Relaxed structures from a DFT study of a free-standing (011) film of 12 cation layers cut from monoclinic (P21/c) ZrO2; bare

They can include metastable forms, forms that only their symmetry keeps from distorting, and reference structures, such as a clean host or a free molecule. Many lattices were held, and may come from another functional. Learned potentials proposed many of the starting structures, and made any amorphous part.

A film (48 O and 24 Zr atoms), relaxed in r2SCAN+rVV10:
72
Lattice="5.1297 0 0 0.84 7.3948 0 0 0 34.8" pbc="T T F"
O 3.463 0.124 6.989
O 0.836 2.821 7.102
O 1.637 6.355 7.274
Zr 2.143 4.355 7.52
Zr 1.792 0.901 7.588
O 4.062 4.83 7.977
O 2.97 2.53 8.286
Zr 5.075 6.567 8.606
O 0.191 1.046 9.064
Zr 4.724 3.062 9.075
O 1.154 4.623 9.217
O 3.334 7.386 9.365
O 3.57 3.804 10.656
O 5.763 6.535 10.819
Zr 1.34 0.651 10.946
O 0.724 2.711 10.971
Zr 1.795 4.684 11.278
O 3.125 1.236 11.822
O 2.921 6.262 11.92
Zr 4.269 2.817 12.469
O 5.345 4.769 12.757
Zr 4.702 6.821 12.772
O 0.294 0.936 12.883
O 2.516 3.721 13.049
O 2.714 0.086 14.367
O 4.922 2.862 14.525
Zr 1.361 4.372 14.639
O 5.848 6.423 14.669
Zr 0.95 0.98 14.931
O 3.128 4.938 15.527
O 2.088 2.566 15.587
Zr 4.271 6.525 16.171
O 4.505 1.083 16.439
Zr 3.853 3.129 16.481
O 5.425 4.639 16.58
O 1.671 0.028 16.74
O 2.708 3.787 18.063
O 4.923 6.571 18.223
Zr 0.525 0.685 18.322
O 5.004 2.732 18.364
Zr 0.947 4.684 18.632
O 2.29 1.249 19.215
O 2.09 6.271 19.278
Zr 3.429 2.836 19.872
O 4.5 4.787 20.134
Zr 3.857 6.838 20.164
O 4.586 0.955 20.278
O 1.663 3.727 20.437
O 1.863 0.099 21.754
O 4.084 2.881 21.92
Zr 0.515 4.391 22.031
O 5.002 6.443 22.045
Zr 5.238 0.999 22.334
O 2.298 4.952 22.878
O 1.25 2.583 22.985
Zr 3.422 6.53 23.525
O 3.653 1.109 23.833
Zr 3.037 3.17 23.856
O 4.584 4.681 23.983
O 0.804 0.011 24.146
O 1.884 3.841 25.436
O 4.063 6.593 25.585
Zr 4.782 0.762 25.727
O 4.185 2.778 25.738
Zr 5.27 4.655 26.195
O 1.409 1.296 26.508
O 1.153 6.393 26.83
Zr 2.584 2.927 27.213
Zr 3.073 6.865 27.282
O 3.579 4.866 27.529
O 3.539 1.005 27.7
O 0.913 3.701 27.811
